Relaxed structures from a DFT study of a Si dangling bond (backed by two Ge and one Si) near the interface of HfO2/SiO2 on Si0.75Ge0.25(001) strained to Si

They can include metastable forms and reference structures, such as a clean host or a free molecule. Learned potentials proposed many of the starting structures, and made any amorphous part.

A reaction's end (FGe22H5Hf33O130Si100), relaxed in r2SCAN:
291
Lattice="10.8885 0 0 0 10.8885 0 1.0626 -0.3853 38.1647" pbc="T T T"
O 2.87 2.684 0.081
O 8.321 8.104 0.136
Si 4.028 3.832 0.226
Si 9.463 9.263 0.206
Si 1.583 1.711 0.307
Si 2.025 7.116 0.29
Si 4.099 9.444 0.338
Si 7.208 6.953 0.391
Si 7.432 1.75 0.542
Si 9.04 3.526 0.634
Si 0.236 8.139 1.504
Ge 2.804 0.062 1.592
Si 5.631 2.757 1.647
Si 3.044 5.499 1.619
Ge 5.593 8.157 1.634
Si 8.482 0.013 1.66
Ge 0.064 2.725 1.763
Ge 8.264 5.4 1.804
Si 4.258 1.376 2.986
Ge 1.539 4.202 2.995
Si 9.802 6.795 2.985
Si 1.502 9.508 2.994
Ge 7.005 9.58 3
Si 4.319 6.783 3.104
Si 9.746 1.274 3.181
Si 6.88 4.069 3.173
Si 5.594 0.024 4.39
Ge 2.904 2.744 4.388
Si 8.33 2.695 4.444
Si 0.188 5.493 4.444
Si 2.901 8.18 4.377
Ge 8.395 8.15 4.381
Si 5.62 5.463 4.538
Si 0.237 10.832 4.488
Si 1.564 1.362 5.821
Si 6.959 1.351 5.77
Si 4.234 4.102 5.816
Si 9.717 4.085 5.792
Si 1.554 6.838 5.767
Si 7.024 6.817 5.841
Si 4.266 9.532 5.782
Si 9.726 9.514 5.802
Si 2.947 0.032 7.176
Ge 8.338 -0.005 7.16
Ge 5.596 2.706 7.159
Si 11.076 2.724 7.177
Ge 2.885 5.476 7.189
Si 8.392 5.459 7.186
Ge 11.057 8.136 7.184
Si 5.641 8.184 7.181
Si 9.718 1.364 8.546
Si 4.275 1.36 8.598
Si 1.523 4.095 8.568
Ge 6.982 4.108 8.556
Si 4.3 6.813 8.565
Si 9.708 6.788 8.612
Si 6.991 9.525 8.579
Ge 1.554 9.557 8.556
Si 5.673 0.019 9.948
Si 11.021 -0.007 9.925
Si 2.932 2.783 9.914
Ge 8.341 2.692 9.968
Si 11.077 5.439 9.967
Si 5.617 5.459 9.959
Ge 2.947 8.169 9.973
Si 8.345 8.173 9.957
Si 1.538 1.386 11.147
Si 9.684 4.105 11.302
Si 1.546 6.798 11.341
Si 6.97 6.819 11.303
Si 4.357 9.555 11.305
Si 6.984 1.334 11.412
Si 4.293 4.104 11.371
Si 9.68 9.534 11.366
Ge 2.942 0.099 12.525
Ge 11.041 2.649 12.56
Si 2.961 5.524 12.716
Ge 8.317 5.466 12.71
Si 11.081 8.172 12.696
Si 8.321 -0.033 12.813
Si 5.645 2.722 12.778
Ge 5.667 8.182 12.763
Ge 1.548 4.062 13.898
Si 1.63 9.587 13.892
Si 4.272 1.321 14.093
Si 9.754 1.309 14.08
Si 9.729 6.84 14.092
Si 6.968 4.092 14.177
Si 4.221 6.901 14.199
Ge 7.019 9.514 14.365
Si 2.627 2.494 15.246
Si 10.906 5.203 15.247
Si 0.531 0.167 15.317
Si 8.698 2.959 15.334
Si 3.243 8.758 15.368
Si 5.038 10.407 15.417
Si 5.824 5.749 15.462
Si 8.239 7.823 15.639
O 1.554 1.368 15.758
O 9.803 4.092 15.812
O 7.049 6.74 15.901
H 0.789 5.813 16.35
O 3.059 3.299 16.587
O 8.163 2.183 16.671
O 11.173 10.235 16.722
H 5.277 -0.05 16.825
O 2.458 8.635 16.837
O 5.097 5.403 16.88
O 8.888 8.066 17.133
Si 1.261 9.351 17.695
Si 2.587 3.37 18.132
O 6.467 3.548 18.053
Si 7.849 2.71 18.169
O 1.061 3.963 18.239
O 10.021 5.897 18.164
Si 5.304 4.648 18.286
Si 9.775 7.486 18.371
O 11.207 8.237 18.393
O 2.681 1.889 18.747
O 9.22 3.455 18.661
O 3.818 4.21 18.806
Si 10.496 4.478 18.814
O 1.951 10.254 18.847
O 7.436 1.493 19.124
O 5.941 5.576 19.451
Si 2.06 0.748 19.69
O 8.991 7.728 19.797
O 0.56 1.273 20.05
O 6.662 10.064 20.141
Si 7.526 0.54 20.412
O 10.726 4.729 20.384
O 9.122 0.253 20.594
O 2.923 0.561 21.038
Si 6.386 5.186 20.963
Si 10.383 1.029 21.215
O 7.83 4.527 21.23
Si 9.193 7.987 21.39
Hf 5.996 8.795 21.474
O 5.283 4.152 21.591
O 6.385 6.658 21.668
O 10.367 8.949 21.738
O 7.071 1.207 21.803
O 3.249 5.751 21.818
Hf 9.712 4.458 21.991
O 4.144 8.224 22.034
O 10.025 2.413 22.058
O 9.32 6.576 22.241
O 7.855 8.57 22.219
O 2.852 3.134 22.321
Si 3.887 4.359 22.346
O 1.546 7.689 22.307
O 11.035 0.275 22.495
Si 3.01 7.178 22.525
O 5.384 10.276 22.733
Hf 3.148 1.026 22.948
O 11.291 4.809 23.301
Hf 0.689 9.228 23.281
O 2.58 9.947 23.447
Hf 7.58 6.634 23.493
Hf 6.576 0.845 23.692
O 4.903 1.956 23.739
O 1.588 1.806 23.888
O 3.838 4.595 24.004
O 6.468 5.003 23.969
Hf 10.432 1.533 24.117
O 8.858 4.86 24.107
O 8.406 1.977 24.16
O 3.345 7.202 24.2
O 5.877 7.613 24.193
Hf 1.843 3.821 24.327
Hf 4.435 9.189 24.282
O 11.462 7.822 24.815
Hf 10.43 6.028 24.888
O 8.733 7.452 24.94
O 10.632 10.594 24.888
O 6.218 10.143 25.045
Hf 5.037 5.917 25.135
O 3.714 0.333 25.206
Hf 7.501 3.602 25.165
O 10.998 3.069 25.411
O 1.38 5.475 25.621
O 6.58 1.666 25.701
Hf 4.541 2.195 25.875
O 2.716 3.005 26.052
O 5.587 4.006 26.08
Hf 2.155 7.311 26.165
O 3.714 8.768 26.184
O 6.704 6.263 26.467
O 3.761 6.019 26.662
O 8.6 9.768 26.675
O 9.789 5.99 26.761
Hf 6.815 -0.248 26.91
Hf 8.299 7.583 26.933
Hf 10.519 10.415 26.943
O 1.452 0.771 26.993
O 1.278 9.114 27.02
O 7.998 3.751 27.056
Hf 3.015 10.47 27.053
O 9.923 1.449 27.183
Hf 0.939 2.711 27.311
O 4.691 0.882 27.502
O 6.495 8.803 27.694
Hf 6.512 4.91 28.039
O 1.947 6.901 28.227
O 9.971 7.942 28.171
O 7.269 1.131 28.34
O 10.391 3.909 28.35
Hf 8.88 2.491 28.53
O 2.242 3.789 28.47
O 4.907 3.66 28.597
Hf 3.38 5.469 28.648
O 8.019 6.173 28.697
Hf 9.951 5.848 28.904
O 5.231 6.377 28.995
O 2.756 9.727 29.016
O 10.618 10.332 29.024
Hf 0.828 8.507 29.131
Hf 5.606 1.884 29.352
O 0.927 1.86 29.491
Hf 5.783 8.316 29.527
O 7.3 3.464 29.555
O 5.423 10.473 29.796
O 3.738 1.502 30.042
Hf 2.36 2.959 30.347
O 11.065 6.928 30.264
O 9.279 1.874 30.425
O 2.922 5.1 30.536
O 7.4 8.213 30.509
Hf 10.899 0.483 30.737
Hf 3.622 10.361 30.652
O 9.531 4.665 30.87
O 4.398 8.451 31
O 0.895 9.351 31.041
O 5.846 2.511 31.387
Hf 7.931 3.228 31.553
O 1.947 0.854 31.743
O 1.052 3.683 31.782
Si 10.568 4.488 32.087
Si 7.711 8.39 32.084
O 3.489 3.364 32.233
O 7.08 4.913 32.241
Hf 11.156 7.853 32.293
O 9.875 0.086 32.426
O 2.384 7.198 32.387
O 9.163 7.813 32.363
O 7.461 9.931 32.48
Hf 2.501 5.171 32.61
Si 4.828 2.593 32.664
O 7.784 1.681 32.773
O 11.226 5.793 32.768
O 3.222 9.826 32.802
O 6.482 7.576 32.873
O 4.268 1.102 33.024
Si 8.405 0.232 33.077
Si 2.755 0.458 33.123
O 4.714 5.928 33.081
Hf 4.059 7.94 33.059
O 9.747 3.539 33.159
Si 6.362 5.928 33.236
O 5.433 3.307 34.003
O 11.181 8.714 34.084
O 1.942 0.724 34.453
O 2.445 5.229 34.575
O 8.272 0.059 34.705
O 7.149 5.865 34.664
Si 9.977 3.418 34.837
O 3.408 7.67 34.921
O 11.508 2.832 35.111
O 9.63 4.934 35.268
O 8.764 2.516 35.38
O 9.244 7.474 35.407
O 3.477 2.509 35.465
Si 5.101 2.771 35.523
Si 10.743 8.14 35.52
Si 1.942 1.923 35.559
Si 8.488 6.05 35.58
Si 2.453 6.507 35.563
Si 7.805 1.241 35.703
O 6.188 1.546 35.659
O 11.826 6.994 35.886
O 5.419 3.759 36.788
O 10.79 9.209 36.778
O 1.852 1.21 37.02
O 2.943 5.984 37.02
O 7.921 5.914 37.102
O 8.129 0.79 37.214
F 10.443 3.608 37.291
H 2.226 4.083 37.251
H 5.821 9.655 37.311
H 1.678 3.679 37.542
O 4.031 7.988 38.017

A reaction's end (FGe22H5Hf33O130Si100), relaxed in HSE06:
291
Lattice="10.8885 0 0 0 10.8885 0 1.0626 -0.3853 38.1647" pbc="T T T"
O 2.812 2.757 0.106
O 8.224 8.202 0.162
Si 9.457 9.254 0.241
Si 1.573 1.732 0.348
Si 4.027 3.837 0.252
Si 2.011 7.082 0.31
Si 4.069 9.412 0.334
Si 7.187 6.984 0.421
Si 7.448 1.753 0.542
Si 9.058 3.505 0.53
Si 0.228 8.114 1.523
Ge 2.796 0.054 1.588
Si 3.047 5.496 1.647
Si 8.488 0.023 1.675
Si 5.633 2.744 1.65
Ge 8.259 5.365 1.749
Ge 5.561 8.16 1.665
Ge 10.914 2.733 1.771
Si 4.257 1.363 2.982
Ge 1.521 4.199 2.996
Si 9.781 6.761 2.973
Si 1.479 9.511 2.997
Ge 6.997 9.586 3.003
Si 4.3 6.788 3.136
Si 9.737 1.279 3.199
Si 6.872 4.078 3.159
Si 5.587 0.024 4.396
Ge 2.891 2.732 4.376
Si 8.314 2.704 4.44
Si 0.172 5.489 4.448
Ge 8.383 8.132 4.367
Si 2.878 8.19 4.385
Si 5.614 5.457 4.539
Si 0.226 10.831 4.495
Si 1.556 1.358 5.822
Si 6.949 1.355 5.765
Si 4.222 4.094 5.804
Si 9.706 4.081 5.791
Si 1.536 6.839 5.764
Si 7.013 6.812 5.841
Si 4.257 9.533 5.784
Si 9.712 9.502 5.791
Ge 8.328 -0.009 7.146
Si 2.94 0.033 7.175
Ge 5.582 2.704 7.154
Si 11.067 2.721 7.172
Ge 2.874 5.473 7.175
Si 8.384 5.458 7.182
Ge 11.043 8.133 7.182
Si 5.631 8.182 7.176
Si 9.71 1.358 8.534
Ge 6.972 4.107 8.548
Ge 1.544 9.556 8.549
Si 4.266 1.358 8.596
Si 1.513 4.094 8.558
Si 4.291 6.809 8.553
Si 9.697 6.785 8.609
Si 6.981 9.524 8.57
Si 5.666 0.017 9.939
Si 11.01 -0.009 9.914
Si 2.922 2.785 9.904
Si 5.606 5.458 9.947
Si 8.335 8.174 9.946
Ge 8.332 2.687 9.955
Si 11.07 5.437 9.957
Ge 2.939 8.167 9.962
Si 1.527 1.385 11.13
Si 9.677 4.103 11.287
Si 1.538 6.797 11.33
Si 6.958 6.82 11.285
Si 4.351 9.552 11.293
Si 6.976 1.331 11.402
Si 4.284 4.104 11.358
Si 9.671 9.534 11.353
Ge 2.935 0.1 12.506
Ge 11.033 2.646 12.544
Si 2.959 5.529 12.702
Ge 8.309 5.469 12.688
Ge 5.662 8.181 12.75
Si 11.072 8.172 12.679
Si 8.315 -0.036 12.798
Si 5.635 2.722 12.76
Ge 1.544 4.064 13.877
Si 1.624 9.585 13.872
Si 4.265 1.321 14.073
Si 9.746 1.306 14.065
Si 9.719 6.842 14.071
Si 6.961 4.095 14.151
Si 4.219 6.9 14.187
Ge 7.015 9.511 14.348
Si 2.62 2.494 15.225
Si 10.891 5.201 15.217
Si 0.529 0.169 15.293
Si 8.685 2.961 15.308
Si 3.241 8.761 15.342
Si 5.827 5.748 15.445
Si 5.033 10.406 15.39
Si 8.235 7.822 15.626
O 1.547 1.37 15.728
O 9.787 4.094 15.776
O 7.048 6.74 15.883
H 0.762 5.806 16.331
O 8.15 2.197 16.65
O 3.048 3.291 16.571
O 11.181 10.243 16.702
H 5.267 -0.055 16.799
O 2.465 8.646 16.816
O 5.116 5.388 16.867
O 8.888 8.06 17.12
Si 1.269 9.36 17.669
Si 2.583 3.375 18.113
O 6.465 3.535 18.07
Si 7.855 2.711 18.151
O 1.063 3.976 18.23
O 10.036 5.909 18.167
Si 5.307 4.64 18.274
Si 9.784 7.496 18.355
O 11.213 8.25 18.369
O 9.22 3.469 18.633
O 2.666 1.9 18.739
O 3.818 4.209 18.782
Si 10.497 4.484 18.8
O 1.956 10.259 18.827
O 7.47 1.488 19.11
O 5.935 5.567 19.447
Si 2.055 0.749 19.671
O 9.015 7.743 19.79
O 11.441 1.256 20.043
O 6.663 10.071 20.129
Si 7.529 0.542 20.401
O 10.713 4.711 20.373
O 9.119 0.247 20.611
O 2.918 0.574 21.02
Si 6.377 5.185 20.958
Si 10.384 1.022 21.212
O 7.818 4.532 21.242
Si 9.196 7.981 21.384
Hf 5.997 8.791 21.45
O 5.274 4.16 21.593
O 6.372 6.655 21.661
O 7.063 1.21 21.787
O 3.246 5.762 21.829
O 10.355 8.94 21.776
Hf 9.707 4.456 21.982
O 4.154 8.229 22.045
O 10.029 2.406 22.056
O 9.316 6.568 22.229
O 7.849 8.552 22.199
O 2.849 3.149 22.328
O 1.558 7.707 22.31
Si 3.884 4.371 22.351
O 11.042 0.275 22.492
Si 3.017 7.19 22.531
O 5.415 10.255 22.731
Hf 3.134 1.035 22.926
O 11.274 4.802 23.305
Hf 0.7 9.236 23.288
O 2.596 9.96 23.441
Hf 7.575 6.63 23.482
Hf 6.578 0.847 23.675
O 4.889 1.934 23.727
O 1.585 1.819 23.876
O 3.84 4.601 24.006
O 6.469 5.005 23.984
Hf 10.437 1.543 24.105
O 8.853 4.863 24.105
O 8.406 1.982 24.158
O 3.349 7.21 24.204
O 5.88 7.604 24.206
Hf 1.843 3.829 24.329
Hf 4.446 9.192 24.28
O 11.462 7.829 24.819
Hf 10.426 6.032 24.882
O 8.729 7.438 24.937
O 10.643 10.613 24.892
O 6.223 10.153 25.046
Hf 5.042 5.915 25.147
O 3.715 0.329 25.224
Hf 7.5 3.606 25.172
O 11.006 3.063 25.415
O 1.376 5.483 25.609
O 6.574 1.675 25.68
Hf 4.538 2.187 25.859
O 2.715 3.006 26.047
O 5.586 4.005 26.091
Hf 2.156 7.315 26.165
O 3.71 8.772 26.181
O 6.703 6.265 26.486
O 3.755 6.025 26.665
O 8.616 9.765 26.677
O 9.792 5.997 26.761
Hf 6.833 -0.243 26.904
Hf 8.308 7.576 26.935
Hf 10.533 10.428 26.945
O 1.463 0.772 27.014
O 1.284 9.119 27.03
O 7.989 3.75 27.067
Hf 3.025 10.469 27.065
O 9.936 1.455 27.2
Hf 0.943 2.71 27.313
O 4.697 0.899 27.502
O 6.511 8.822 27.71
Hf 6.518 4.916 28.053
O 1.944 6.897 28.224
O 9.981 7.929 28.18
O 7.268 1.139 28.334
O 10.392 3.913 28.357
Hf 8.88 2.496 28.536
O 2.247 3.783 28.475
O 4.915 3.682 28.63
Hf 3.386 5.467 28.645
O 8.032 6.169 28.703
Hf 9.964 5.856 28.902
O 5.225 6.398 28.999
O 2.775 9.717 29.029
O 10.628 10.325 29.026
Hf 0.837 8.508 29.131
Hf 5.607 1.883 29.358
O 0.927 1.865 29.516
Hf 5.788 8.333 29.537
O 7.306 3.46 29.567
O 5.417 10.484 29.8
O 3.74 1.507 30.049
O 11.072 6.933 30.273
O 9.274 1.864 30.425
Hf 2.364 2.965 30.355
O 2.903 5.103 30.53
O 7.4 8.218 30.523
Hf 10.899 0.481 30.74
Hf 3.621 10.371 30.669
O 9.556 4.641 30.917
O 4.426 8.48 31.035
O 0.906 9.352 31.04
O 5.865 2.489 31.404
Hf 7.941 3.229 31.558
O 1.955 0.843 31.752
O 1.077 3.68 31.82
Si 10.595 4.483 32.132
Si 7.732 8.408 32.089
O 3.524 3.383 32.212
O 7.091 4.914 32.243
Hf 11.177 7.853 32.291
O 9.892 0.092 32.438
O 2.415 7.208 32.407
O 9.189 7.847 32.36
O 7.48 9.948 32.474
Hf 2.531 5.181 32.602
Si 4.84 2.594 32.674
O 7.825 1.697 32.793
O 11.259 5.799 32.778
O 3.229 9.836 32.835
O 6.523 7.587 32.896
O 4.258 1.115 33.033
Si 8.423 0.24 33.089
Si 2.753 0.467 33.141
O 4.752 5.953 33.086
Hf 4.088 7.954 33.078
O 9.787 3.567 33.234
Si 6.398 5.938 33.242
O 5.43 3.301 34.017
O 11.22 8.699 34.098
O 1.926 0.764 34.456
O 2.506 5.212 34.566
O 8.272 0.046 34.709
O 7.2 5.85 34.657
Si 9.989 3.404 34.898
O 3.46 7.652 34.953
O 11.522 2.868 35.229
O 8.799 2.469 35.417
O 9.63 4.883 35.426
O 9.301 7.428 35.414
O 3.488 2.506 35.492
Si 5.112 2.765 35.543
Si 10.775 8.131 35.523
Si 1.959 1.927 35.598
Si 8.494 6.039 35.63
Si 2.538 6.466 35.57
Si 7.809 1.213 35.727
O 6.199 1.542 35.655
O 11.869 6.948 35.853
O 5.438 3.74 36.809
O 10.841 9.15 36.803
O 1.862 1.223 37.048
O 2.918 5.917 37.044
H 11.426 6.108 37.013
O 7.868 5.983 37.12
O 8.103 0.752 37.234
H 10.544 3.395 37.318
H 5.794 9.614 37.304
F 11.149 5.7 37.841
O 4.014 7.945 38.006

A reaction's end (FGe22H5Hf33O130Si100), relaxed in HSE06:
291
Lattice="10.8885 0 0 0 10.8885 0 1.0626 -0.3853 38.1647" pbc="T T T"
O 2.802 2.751 0.113
O 8.328 8.143 0.17
Si 9.496 9.269 0.218
Si 1.556 1.734 0.328
Si 4.006 3.839 0.251
Si 1.995 7.056 0.302
Si 4.058 9.393 0.306
Si 7.198 7.011 0.395
Si 7.483 1.767 0.54
Si 9.133 3.542 0.647
Si 0.244 8.126 1.519
Ge 2.798 0.051 1.558
Si 5.639 2.745 1.632
Ge 5.579 8.179 1.649
Si 8.511 0.022 1.663
Si 3.053 5.498 1.653
Ge 0.082 2.716 1.841
Ge 8.264 5.41 1.768
Si 4.27 1.357 2.964
Ge 1.561 4.205 3.033
Si 9.796 6.788 2.981
Si 1.507 9.508 2.991
Ge 7.012 9.598 2.997
Si 6.885 4.072 3.148
Si 4.327 6.791 3.122
Si 9.746 1.26 3.217
Si 5.598 0.027 4.389
Ge 2.927 2.726 4.388
Si 8.327 2.702 4.441
Si 0.183 5.497 4.45
Ge 8.396 8.15 4.374
Si 2.904 8.187 4.38
Si 5.635 5.459 4.532
Si 0.249 10.819 4.5
Si 1.575 1.356 5.822
Si 6.957 1.357 5.765
Si 4.25 4.096 5.808
Si 9.718 4.084 5.791
Si 1.553 6.844 5.763
Si 7.031 6.816 5.838
Si 4.274 9.534 5.782
Si 9.73 9.505 5.802
Ge 8.341 -0.003 7.148
Si 2.957 0.031 7.176
Ge 5.602 2.707 7.162
Si 11.083 2.722 7.169
Ge 2.89 5.474 7.172
Si 8.399 5.46 7.183
Ge 11.06 8.133 7.188
Si 5.646 8.182 7.175
Si 9.724 1.362 8.535
Si 4.28 1.359 8.598
Si 1.528 4.094 8.556
Ge 6.99 4.109 8.553
Si 4.305 6.81 8.553
Si 9.712 6.784 8.611
Si 6.996 9.525 8.569
Ge 1.56 9.558 8.553
Si 5.68 0.017 9.94
Si 11.024 -0.007 9.915
Si 2.935 2.785 9.905
Si 5.619 5.46 9.949
Si 8.349 8.174 9.947
Ge 8.348 2.689 9.96
Si 11.085 5.435 9.958
Ge 2.954 8.166 9.964
Si 1.54 1.387 11.132
Si 9.692 4.104 11.292
Si 1.551 6.796 11.331
Si 6.971 6.821 11.287
Si 4.365 9.553 11.294
Si 6.989 1.331 11.403
Si 4.296 4.104 11.359
Si 9.684 9.534 11.354
Ge 2.947 0.1 12.507
Ge 11.045 2.646 12.548
Si 2.97 5.528 12.704
Ge 8.32 5.469 12.691
Si 11.084 8.171 12.68
Si 8.326 -0.036 12.799
Si 5.647 2.722 12.761
Ge 5.675 8.181 12.752
Ge 1.555 4.065 13.88
Si 1.635 9.585 13.871
Si 4.276 1.322 14.075
Si 9.756 1.305 14.066
Si 9.73 6.842 14.073
Si 6.971 4.094 14.154
Si 4.229 6.902 14.188
Ge 7.026 9.511 14.35
Si 2.63 2.493 15.228
Si 10.901 5.2 15.221
Si 0.538 0.166 15.293
Si 8.694 2.958 15.312
Si 3.25 8.761 15.345
Si 5.835 5.748 15.448
Si 5.044 10.406 15.391
Si 8.245 7.822 15.628
O 1.556 1.367 15.724
O 9.797 4.092 15.774
O 7.057 6.739 15.881
H 0.771 5.805 16.334
O 3.05 3.29 16.576
O 8.158 2.193 16.652
O 11.188 10.24 16.7
H 5.281 -0.055 16.8
O 2.472 8.648 16.817
O 5.119 5.392 16.867
O 8.896 8.061 17.12
Si 1.275 9.36 17.673
Si 2.584 3.374 18.119
O 6.468 3.536 18.057
Si 7.856 2.711 18.154
O 1.065 3.977 18.233
O 10.04 5.909 18.166
Si 5.31 4.64 18.274
Si 9.79 7.495 18.36
O 11.219 8.248 18.367
O 9.221 3.47 18.631
O 2.665 1.9 18.744
O 3.821 4.209 18.782
Si 10.499 4.484 18.806
O 1.96 10.261 18.828
O 7.464 1.492 19.113
O 5.94 5.564 19.446
Si 2.055 0.749 19.679
O 9.017 7.744 19.789
O 11.44 1.253 20.046
O 6.658 10.072 20.13
Si 7.525 0.542 20.404
O 10.711 4.712 20.377
O 9.116 0.249 20.607
O 2.918 0.573 21.025
Si 6.376 5.185 20.961
Si 10.38 1.022 21.215
O 7.815 4.53 21.242
Si 9.193 7.983 21.386
Hf 5.992 8.794 21.455
O 5.269 4.163 21.593
O 6.371 6.657 21.66
O 7.061 1.208 21.791
O 3.24 5.761 21.829
O 10.354 8.94 21.774
Hf 9.703 4.456 21.988
O 4.148 8.228 22.035
O 10.025 2.407 22.055
O 9.311 6.569 22.228
O 7.847 8.555 22.198
O 2.847 3.148 22.329
O 1.553 7.707 22.31
Si 3.879 4.372 22.353
O 11.034 0.274 22.496
Si 3.012 7.191 22.53
O 5.408 10.258 22.734
Hf 3.132 1.036 22.935
O 11.271 4.802 23.306
Hf 0.695 9.236 23.291
O 2.591 9.959 23.443
Hf 7.571 6.634 23.484
Hf 6.574 0.847 23.682
O 4.887 1.937 23.732
O 1.579 1.819 23.876
O 3.834 4.603 24.006
O 6.464 5.008 23.981
Hf 10.431 1.542 24.111
O 8.848 4.864 24.104
O 8.401 1.983 24.159
O 3.346 7.213 24.202
O 5.875 7.608 24.202
Hf 1.838 3.829 24.333
Hf 4.44 9.194 24.285
O 11.458 7.828 24.819
Hf 10.421 6.033 24.885
O 8.724 7.44 24.937
O 10.637 10.611 24.895
Hf 5.037 5.917 25.147
O 6.216 10.155 25.05
O 3.709 0.332 25.224
Hf 7.493 3.607 25.172
O 11.001 3.063 25.416
O 1.372 5.484 25.61
O 6.57 1.676 25.684
Hf 4.533 2.188 25.865
O 2.71 3.006 26.048
O 5.58 4.007 26.088
Hf 2.152 7.315 26.168
O 3.704 8.773 26.183
O 6.697 6.264 26.481
O 3.751 6.026 26.664
O 8.605 9.767 26.678
O 9.785 5.996 26.76
Hf 6.822 -0.245 26.912
Hf 8.3 7.578 26.937
Hf 10.524 10.426 26.95
O 1.455 0.771 27.014
O 1.278 9.119 27.03
O 7.984 3.751 27.066
Hf 3.017 10.469 27.068
O 9.929 1.454 27.201
Hf 0.936 2.709 27.316
O 4.691 0.895 27.504
O 6.502 8.818 27.711
Hf 6.511 4.916 28.053
O 1.94 6.898 28.224
O 9.975 7.934 28.175
O 7.262 1.138 28.339
O 10.387 3.912 28.351
Hf 8.873 2.498 28.538
O 2.242 3.783 28.476
O 4.909 3.675 28.623
Hf 3.378 5.467 28.648
O 8.024 6.173 28.696
Hf 9.957 5.856 28.903
O 5.22 6.392 28.998
O 2.769 9.716 29.028
O 10.621 10.328 29.029
Hf 0.831 8.51 29.132
Hf 5.599 1.882 29.36
O 0.925 1.863 29.517
Hf 5.775 8.328 29.542
O 7.298 3.461 29.566
O 5.409 10.477 29.8
O 3.736 1.503 30.057
O 11.067 6.937 30.268
O 9.271 1.873 30.427
Hf 2.361 2.965 30.356
O 2.907 5.101 30.533
O 7.393 8.217 30.516
Hf 10.895 0.483 30.744
Hf 3.616 10.36 30.674
O 9.543 4.661 30.882
O 4.414 8.471 31.039
O 0.903 9.356 31.041
O 5.855 2.497 31.403
Hf 7.936 3.233 31.56
O 1.948 0.841 31.764
O 1.062 3.693 31.798
Si 10.582 4.502 32.097
Si 7.72 8.409 32.083
O 3.505 3.377 32.223
O 7.081 4.92 32.234
Hf 11.167 7.865 32.299
O 9.877 0.094 32.436
O 2.4 7.208 32.415
O 9.177 7.849 32.355
O 7.465 9.95 32.465
Hf 2.514 5.181 32.61
Si 4.829 2.594 32.671
O 7.809 1.698 32.791
O 11.242 5.808 32.764
O 3.23 9.831 32.84
O 6.506 7.59 32.886
O 4.258 1.112 33.036
Si 8.407 0.24 33.084
Si 2.753 0.459 33.146
O 4.737 5.946 33.084
Hf 4.064 7.944 33.108
O 9.76 3.588 33.189
Si 6.382 5.943 33.23
O 5.426 3.303 34.013
O 11.214 8.725 34.088
O 1.944 0.732 34.477
O 2.46 5.201 34.571
O 7.181 5.867 34.647
O 8.243 0.04 34.705
Si 10.009 3.431 34.852
O 3.442 7.604 34.971
O 11.549 2.874 35.103
O 8.869 2.44 35.37
O 9.599 4.904 35.37
O 9.291 7.473 35.378
O 3.491 2.492 35.487
Si 5.106 2.777 35.538
Si 10.784 8.141 35.518
Si 1.95 1.941 35.568
Si 8.495 6.083 35.586
Si 2.463 6.446 35.594
Si 7.839 1.232 35.715
O 6.232 1.591 35.686
O 11.848 6.983 35.873
O 5.38 3.771 36.807
O 10.829 9.194 36.788
O 1.819 1.279 37.044
O 2.856 5.871 37.066
O 7.863 6.078 37.082
O 8.162 0.784 37.225
H 7.514 3.807 37.213
H 5.775 9.585 37.268
F 10.749 3.631 37.374
H 8.126 3.512 37.514
O 4.011 7.91 38.001
